Relaxed structures from a DFT study of HF adsorbed on bare MgO(100)

They can include metastable forms and reference structures, such as a clean host or a free molecule. Learned potentials proposed many of the starting structures, and made any amorphous part.

A slab (FHMg48O48), relaxed in r2SCAN+rVV10 with the first 32 atoms held:
98
Lattice="11.8655 0 0 0 11.8655 0 0 0 21" pbc="T T F"
O 1.464 1.476 5
O 4.431 1.476 5
O 7.397 1.476 5
O 10.364 1.476 5
Mg 2.948 2.96 5.04
Mg 5.915 2.96 5.04
Mg 8.881 2.96 5.04
Mg 11.847 2.96 5.04
O 1.464 4.442 5
O 4.431 4.442 5
O 7.397 4.442 5
O 10.364 4.442 5
Mg 2.948 5.926 5.04
Mg 5.915 5.926 5.04
Mg 8.881 5.926 5.04
Mg 11.847 5.926 5.04
O 1.464 7.408 5
O 4.431 7.408 5
O 7.397 7.408 5
O 10.364 7.408 5
Mg 2.948 8.892 5.04
Mg 5.915 8.892 5.04
Mg 8.881 8.892 5.04
Mg 11.847 8.892 5.04
O 1.464 10.375 5
O 4.431 10.375 5
O 7.397 10.375 5
O 10.364 10.375 5
Mg 2.948 11.859 5.04
Mg 5.915 11.859 5.04
Mg 8.881 11.859 5.04
Mg 11.847 11.859 5.04
Mg 1.472 1.49 7.136
Mg 4.419 1.488 7.103
Mg 7.4 1.476 7.123
Mg 10.367 1.477 7.115
O 5.91 2.946 7.134
O 2.955 2.952 7.149
O 8.878 2.959 7.117
O 11.843 2.963 7.118
Mg 1.467 4.44 7.128
Mg 4.417 4.435 7.136
Mg 7.401 4.449 7.113
Mg 10.366 4.445 7.119
O 2.944 5.929 7.118
O 5.918 5.927 7.114
O 8.881 5.927 7.116
O 11.844 5.929 7.117
Mg 1.462 7.407 7.118
Mg 4.431 7.405 7.114
Mg 7.399 7.407 7.118
Mg 10.365 7.408 7.117
O 2.948 8.895 7.117
O 5.916 8.894 7.119
O 8.882 8.891 7.117
O 11.845 8.892 7.116
Mg 1.458 10.372 7.113
Mg 4.432 10.372 7.123
Mg 7.405 10.367 7.112
Mg 10.366 10.374 7.118
O 2.961 11.863 7.134
O 5.909 11.864 7.134
O 8.879 11.857 7.119
O 11.846 11.855 7.114
O 1.454 1.462 9.207
O 7.404 1.475 9.242
O 10.361 1.476 9.232
Mg 5.965 3.016 9.201
Mg 8.891 2.96 9.199
Mg 11.832 2.958 9.2
O 10.357 4.443 9.234
O 1.429 4.478 9.239
O 4.446 4.454 9.206
O 7.409 4.45 9.232
Mg 2.95 5.941 9.2
Mg 5.91 5.931 9.196
Mg 8.882 5.927 9.2
Mg 11.84 5.933 9.203
O 1.465 7.416 9.234
O 4.431 7.411 9.232
O 7.397 7.407 9.236
O 10.362 7.41 9.237
Mg 2.947 8.882 9.198
Mg 5.913 8.874 9.2
Mg 8.886 8.886 9.2
Mg 11.846 8.891 9.2
O 1.457 10.363 9.231
O 4.432 10.368 9.242
O 7.413 10.36 9.237
O 10.366 10.376 9.235
Mg 2.891 11.808 9.201
Mg 5.98 11.792 9.201
Mg 8.898 11.859 9.2
Mg 11.842 11.863 9.196
O 4.528 1.379 9.312
Mg 2.843 3.065 9.412
H 4.198 1.709 10.242
F 3.449 2.46 11.149

A slab (FHMg48O48), relaxed in r2SCAN+rVV10 with the first 32 atoms held:
98
Lattice="11.8655 0 0 0 11.8655 0 0 0 21" pbc="T T F"
O 1.464 1.476 5
O 4.431 1.476 5
O 7.397 1.476 5
O 10.364 1.476 5
Mg 2.948 2.96 5.04
Mg 5.915 2.96 5.04
Mg 8.881 2.96 5.04
Mg 11.847 2.96 5.04
O 1.464 4.442 5
O 4.431 4.442 5
O 7.397 4.442 5
O 10.364 4.442 5
Mg 2.948 5.926 5.04
Mg 5.915 5.926 5.04
Mg 8.881 5.926 5.04
Mg 11.847 5.926 5.04
O 1.464 7.408 5
O 4.431 7.408 5
O 7.397 7.408 5
O 10.364 7.408 5
Mg 2.948 8.892 5.04
Mg 5.915 8.892 5.04
Mg 8.881 8.892 5.04
Mg 11.847 8.892 5.04
O 1.464 10.375 5
O 4.431 10.375 5
O 7.397 10.375 5
O 10.364 10.375 5
Mg 2.948 11.859 5.04
Mg 5.915 11.859 5.04
Mg 8.881 11.859 5.04
Mg 11.847 11.859 5.04
O 2.943 0.007 7.134
O 11.854 0 7.15
Mg 1.452 1.464 7.104
Mg 4.434 1.477 7.123
Mg 7.401 1.476 7.115
Mg 10.371 1.463 7.136
O 2.942 2.953 7.134
O 5.912 2.961 7.119
O 8.88 2.963 7.113
O 11.861 2.954 7.134
Mg 1.465 4.446 7.123
Mg 7.399 4.444 7.118
Mg 10.358 4.446 7.113
Mg 4.439 4.45 7.113
O 2.95 5.923 7.119
O 5.915 5.927 7.117
O 8.879 5.926 7.117
O 11.847 5.923 7.117
Mg 1.464 7.412 7.115
Mg 4.432 7.411 7.118
Mg 7.398 7.41 7.117
Mg 10.361 7.41 7.119
O 2.951 8.891 7.113
O 5.915 8.89 7.117
O 8.877 8.889 7.116
O 11.843 8.888 7.118
Mg 1.451 10.383 7.136
Mg 4.435 10.369 7.113
Mg 7.399 10.373 7.118
Mg 10.366 10.378 7.128
O 5.912 11.859 7.117
O 8.877 11.855 7.118
O 4.438 1.477 9.242
O 7.395 1.476 9.232
O 10.353 1.491 9.207
Mg 3.013 3.025 9.202
Mg 5.931 2.958 9.2
Mg 8.876 2.955 9.196
Mg 11.79 3.01 9.201
O 7.399 4.442 9.236
O 1.465 4.45 9.242
O 4.446 4.457 9.237
O 10.356 4.454 9.232
Mg 2.947 5.943 9.2
Mg 5.92 5.931 9.2
Mg 8.88 5.927 9.2
Mg 11.846 5.936 9.199
O 1.465 7.407 9.232
O 4.431 7.41 9.236
O 7.396 7.407 9.237
O 10.364 7.402 9.234
Mg 2.944 8.887 9.196
Mg 5.916 8.891 9.2
Mg 8.874 8.885 9.203
Mg 11.849 8.877 9.2
O 10.328 10.34 9.239
O 1.479 10.364 9.206
O 4.443 10.367 9.232
O 7.39 10.375 9.234
Mg 2.998 11.802 9.201
Mg 5.925 11.858 9.199
Mg 8.865 11.86 9.2
O 1.56 1.573 9.313
Mg 11.743 11.755 9.41
H 1.232 1.243 10.243
F 0.483 0.494 11.15

A slab (FHMg48O48), relaxed in r2SCAN+rVV10 with the first 32 atoms held:
98
Lattice="11.8655 0 0 0 11.8655 0 0 0 21" pbc="T T F"
O 1.464 1.476 5
O 4.431 1.476 5
O 7.397 1.476 5
O 10.364 1.476 5
Mg 2.948 2.96 5.04
Mg 5.915 2.96 5.04
Mg 8.881 2.96 5.04
Mg 11.847 2.96 5.04
O 1.464 4.442 5
O 4.431 4.442 5
O 7.397 4.442 5
O 10.364 4.442 5
Mg 2.948 5.926 5.04
Mg 5.915 5.926 5.04
Mg 8.881 5.926 5.04
Mg 11.847 5.926 5.04
O 1.464 7.408 5
O 4.431 7.408 5
O 7.397 7.408 5
O 10.364 7.408 5
Mg 2.948 8.892 5.04
Mg 5.915 8.892 5.04
Mg 8.881 8.892 5.04
Mg 11.847 8.892 5.04
O 1.464 10.375 5
O 4.431 10.375 5
O 7.397 10.375 5
O 10.364 10.375 5
Mg 2.948 11.859 5.04
Mg 5.915 11.859 5.04
Mg 8.881 11.859 5.04
Mg 11.847 11.859 5.04
O 8.885 0.006 7.134
O 11.84 0 7.149
Mg 1.457 1.462 7.136
Mg 4.428 1.476 7.114
Mg 7.395 1.477 7.123
Mg 10.376 1.464 7.103
O 2.949 2.963 7.113
O 5.916 2.961 7.119
O 8.886 2.954 7.134
O 11.834 2.955 7.134
Mg 1.471 4.446 7.113
Mg 4.429 4.444 7.118
Mg 10.363 4.445 7.124
Mg 7.39 4.45 7.113
O 2.949 5.926 7.116
O 5.913 5.927 7.117
O 8.879 5.923 7.119
O 11.847 5.923 7.117
Mg 1.467 7.41 7.118
Mg 4.43 7.41 7.117
Mg 7.396 7.411 7.118
Mg 10.364 7.412 7.115
O 2.951 8.888 7.116
O 5.914 8.89 7.116
O 8.877 8.891 7.113
O 11.851 8.888 7.118
Mg 1.462 10.378 7.128
Mg 4.429 10.373 7.118
Mg 7.394 10.369 7.113
Mg 10.378 10.383 7.136
O 2.951 11.854 7.118
O 5.917 11.859 7.117
O 1.476 1.49 9.206
O 4.433 1.476 9.232
O 7.391 1.477 9.242
Mg 0.038 3.009 9.201
Mg 2.953 2.955 9.196
Mg 5.897 2.958 9.2
Mg 8.815 3.025 9.201
O 4.429 4.442 9.236
O 10.363 4.449 9.242
O 1.472 4.454 9.232
O 7.383 4.457 9.237
Mg 2.949 5.927 9.2
Mg 5.909 5.931 9.2
Mg 8.882 5.943 9.2
Mg 11.848 5.936 9.199
O 1.465 7.401 9.234
O 4.433 7.407 9.237
O 7.398 7.41 9.236
O 10.364 7.407 9.232
Mg 2.955 8.885 9.202
Mg 5.913 8.891 9.2
Mg 8.885 8.887 9.196
Mg 11.845 8.877 9.2
O 1.501 10.339 9.238
O 4.439 10.375 9.234
O 7.386 10.367 9.232
O 10.35 10.364 9.206
Mg 8.83 11.802 9.201
Mg 2.963 11.86 9.199
Mg 5.904 11.858 9.198
O 10.267 1.573 9.313
Mg 0.087 11.753 9.41
H 10.597 1.242 10.242
F 11.348 0.492 11.149

A slab (FHMg48O48), relaxed in r2SCAN+rVV10 with the first 32 atoms held:
98
Lattice="11.8655 0 0 0 11.8655 0 0 0 21" pbc="T T F"
O 1.464 1.476 5
O 4.431 1.476 5
O 7.397 1.476 5
O 10.364 1.476 5
Mg 2.948 2.96 5.04
Mg 5.915 2.96 5.04
Mg 8.881 2.96 5.04
Mg 11.847 2.96 5.04
O 1.464 4.442 5
O 4.431 4.442 5
O 7.397 4.442 5
O 10.364 4.442 5
Mg 2.948 5.926 5.04
Mg 5.915 5.926 5.04
Mg 8.881 5.926 5.04
Mg 11.847 5.926 5.04
O 1.464 7.408 5
O 4.431 7.408 5
O 7.397 7.408 5
O 10.364 7.408 5
Mg 2.948 8.892 5.04
Mg 5.915 8.892 5.04
Mg 8.881 8.892 5.04
Mg 11.847 8.892 5.04
O 1.464 10.375 5
O 4.431 10.375 5
O 7.397 10.375 5
O 10.364 10.375 5
Mg 2.948 11.859 5.04
Mg 5.915 11.859 5.04
Mg 8.881 11.859 5.04
Mg 11.847 11.859 5.04
Mg 1.462 1.479 7.128
Mg 4.429 1.474 7.118
Mg 7.394 1.47 7.113
Mg 10.377 1.484 7.136
O 2.951 2.955 7.118
O 5.917 2.96 7.117
O 8.885 2.973 7.134
O 11.84 2.967 7.149
Mg 1.457 4.429 7.136
Mg 4.428 4.442 7.114
Mg 7.395 4.443 7.124
Mg 10.376 4.43 7.104
O 2.949 5.929 7.113
O 5.916 5.928 7.119
O 8.886 5.92 7.134
O 11.833 5.921 7.134
Mg 1.471 7.412 7.113
Mg 4.429 7.41 7.118
Mg 7.39 7.416 7.113
Mg 10.363 7.411 7.124
O 2.949 8.892 7.116
O 5.913 8.893 7.117
O 8.879 8.89 7.119
O 11.847 8.889 7.117
Mg 1.467 10.377 7.118
Mg 4.43 10.376 7.116
Mg 7.396 10.377 7.118
Mg 10.364 10.378 7.114
O 2.951 11.855 7.116
O 5.914 11.857 7.116
O 8.877 11.858 7.113
O 11.851 11.855 7.118
O 1.5 1.44 9.239
O 4.438 1.476 9.234
O 7.386 1.468 9.232
O 10.349 1.465 9.206
Mg 8.831 2.903 9.201
Mg 2.963 2.961 9.199
Mg 5.904 2.959 9.199
O 4.433 4.443 9.232
O 7.391 4.443 9.242
O 1.476 4.457 9.206
Mg 2.953 5.922 9.196
Mg 5.897 5.925 9.2
Mg 0.038 5.976 9.201
Mg 8.815 5.992 9.201
O 1.473 7.421 9.232
O 4.429 7.409 9.235
O 7.382 7.424 9.237
O 10.363 7.416 9.242
Mg 2.949 8.893 9.199
Mg 5.909 8.897 9.2
Mg 8.882 8.909 9.2
Mg 11.848 8.903 9.198
O 1.465 10.368 9.234
O 4.433 10.374 9.237
O 7.398 10.377 9.235
O 10.364 10.373 9.232
Mg 11.845 11.843 9.199
Mg 2.955 11.851 9.202
Mg 5.913 11.858 9.199
Mg 8.885 11.853 9.196
O 10.267 4.539 9.313
Mg 0.086 2.855 9.41
H 10.598 4.209 10.243
F 11.347 3.46 11.149

A slab (FHMg48O48), relaxed in r2SCAN+rVV10 with the first 32 atoms held:
98
Lattice="11.8655 0 0 0 11.8655 0 0 0 21" pbc="T T F"
O 1.464 1.476 5
O 4.431 1.476 5
O 7.397 1.476 5
O 10.364 1.476 5
Mg 2.948 2.96 5.04
Mg 5.915 2.96 5.04
Mg 8.881 2.96 5.04
Mg 11.847 2.96 5.04
O 1.464 4.442 5
O 4.431 4.442 5
O 7.397 4.442 5
O 10.364 4.442 5
Mg 2.948 5.926 5.04
Mg 5.915 5.926 5.04
Mg 8.881 5.926 5.04
Mg 11.847 5.926 5.04
O 1.464 7.408 5
O 4.431 7.408 5
O 7.397 7.408 5
O 10.364 7.408 5
Mg 2.948 8.892 5.04
Mg 5.915 8.892 5.04
Mg 8.881 8.892 5.04
Mg 11.847 8.892 5.04
O 1.464 10.375 5
O 4.431 10.375 5
O 7.397 10.375 5
O 10.364 10.375 5
Mg 2.948 11.859 5.04
Mg 5.915 11.859 5.04
Mg 8.881 11.859 5.04
Mg 11.847 11.859 5.04
O 11.838 0 7.149
Mg 1.463 1.476 7.119
Mg 4.429 1.476 7.108
Mg 7.389 1.476 7.115
Mg 10.372 1.476 7.1
O 2.957 2.969 7.105
O 5.916 2.962 7.114
O 8.876 2.958 7.121
O 11.838 2.952 7.149
Mg 1.463 4.436 7.127
Mg 4.429 4.446 7.114
Mg 10.376 4.43 7.14
Mg 7.39 4.451 7.108
O 2.947 5.927 7.121
O 5.914 5.929 7.117
O 8.884 5.923 7.126
O 11.847 5.922 7.128
Mg 1.466 7.409 7.124
Mg 4.428 7.409 7.118
Mg 7.399 7.409 7.122
Mg 10.366 7.409 7.122
O 2.947 8.89 7.121
O 5.914 8.889 7.117
O 8.884 8.895 7.126
O 11.847 8.895 7.128
Mg 1.463 10.381 7.127
Mg 4.429 10.371 7.114
Mg 7.39 10.366 7.108
Mg 10.376 10.386 7.14
O 2.957 11.848 7.105
O 5.916 11.855 7.114
O 8.877 11.86 7.121
O 1.527 1.477 9.144
O 4.44 1.476 9.225
O 7.371 1.476 9.234
O 10.183 1.476 9.213
Mg 2.969 2.953 9.183
Mg 5.897 2.958 9.194
Mg 8.805 3.015 9.177
O 4.434 4.443 9.233
O 7.382 4.454 9.232
Mg 2.951 5.926 9.205
Mg 5.91 5.929 9.199
Mg 8.883 5.933 9.206
Mg 11.85 5.927 9.21
O 1.465 7.408 9.242
O 4.432 7.409 9.239
O 7.398 7.409 9.241
O 10.364 7.409 9.243
Mg 2.951 8.89 9.205
Mg 5.91 8.889 9.199
Mg 8.883 8.883 9.207
Mg 11.85 8.891 9.21
O 4.435 10.374 9.232
O 7.383 10.362 9.232
Mg 8.805 11.803 9.178
Mg 2.969 11.864 9.183
Mg 5.897 11.859 9.194
Mg 0.081 2.973 9.342
O 10.364 4.42 9.265
O 1.483 4.45 9.255
O 1.483 10.367 9.255
O 10.364 10.396 9.264
Mg 0.08 11.844 9.339
H 10.594 1.477 10.167
F 11.594 1.473 11.058

A slab (FHMg48O48), relaxed in r2SCAN+rVV10 with the first 32 atoms held:
98
Lattice="11.8655 0 0 0 11.8655 0 0 0 21" pbc="T T F"
O 1.464 1.476 5
O 4.431 1.476 5
O 7.397 1.476 5
O 10.364 1.476 5
Mg 2.948 2.96 5.04
Mg 5.915 2.96 5.04
Mg 8.881 2.96 5.04
Mg 11.847 2.96 5.04
O 1.464 4.442 5
O 4.431 4.442 5
O 7.397 4.442 5
O 10.364 4.442 5
Mg 2.948 5.926 5.04
Mg 5.915 5.926 5.04
Mg 8.881 5.926 5.04
Mg 11.847 5.926 5.04
O 1.464 7.408 5
O 4.431 7.408 5
O 7.397 7.408 5
O 10.364 7.408 5
Mg 2.948 8.892 5.04
Mg 5.915 8.892 5.04
Mg 8.881 8.892 5.04
Mg 11.847 8.892 5.04
O 1.464 10.375 5
O 4.431 10.375 5
O 7.397 10.375 5
O 10.364 10.375 5
Mg 2.948 11.859 5.04
Mg 5.915 11.859 5.04
Mg 8.881 11.859 5.04
Mg 11.847 11.859 5.04
Mg 1.453 1.488 7.103
Mg 4.434 1.476 7.123
Mg 7.401 1.477 7.114
Mg 10.371 1.49 7.136
O 2.943 2.946 7.133
O 5.911 2.959 7.116
O 8.877 2.963 7.117
O 11.854 2.952 7.148
Mg 1.451 4.435 7.136
Mg 4.435 4.449 7.112
Mg 7.399 4.445 7.118
Mg 10.367 4.44 7.128
O 2.951 5.926 7.113
O 5.915 5.927 7.116
O 8.877 5.929 7.116
O 11.843 5.929 7.117
Mg 1.464 7.405 7.114
Mg 4.432 7.407 7.117
Mg 7.398 7.408 7.116
Mg 10.361 7.407 7.118
O 2.95 8.894 7.118
O 5.915 8.891 7.117
O 8.879 8.891 7.116
O 11.847 8.894 7.116
Mg 1.465 10.372 7.123
Mg 4.439 10.367 7.112
Mg 7.399 10.374 7.117
Mg 10.358 10.371 7.112
O 2.942 11.864 7.133
O 5.912 11.856 7.118
O 8.879 11.854 7.112
O 11.861 11.863 7.133
O 4.438 1.475 9.241
O 7.395 1.476 9.231
O 10.352 1.461 9.205
Mg 2.998 3.016 9.201
Mg 5.925 2.96 9.198
Mg 8.866 2.957 9.199
O 7.39 4.442 9.233
O 1.479 4.454 9.206
O 4.443 4.45 9.231
O 10.328 4.478 9.238
Mg 2.944 5.931 9.195
Mg 5.916 5.926 9.199
Mg 8.874 5.932 9.202
Mg 11.849 5.941 9.199
O 1.465 7.411 9.231
O 4.431 7.407 9.235
O 7.396 7.41 9.236
O 10.364 7.416 9.233
Mg 2.947 8.874 9.199
Mg 5.92 8.886 9.199
Mg 8.88 8.89 9.199
Mg 11.847 8.881 9.198
O 1.466 10.368 9.241
O 4.446 10.36 9.236
O 7.399 10.375 9.235
O 10.356 10.363 9.231
Mg 3.014 11.792 9.2
Mg 11.791 11.808 9.2
Mg 5.932 11.859 9.199
Mg 8.876 11.862 9.195
O 1.562 1.378 9.311
Mg 11.743 3.065 9.411
H 1.232 1.707 10.24
F 0.481 2.456 11.148
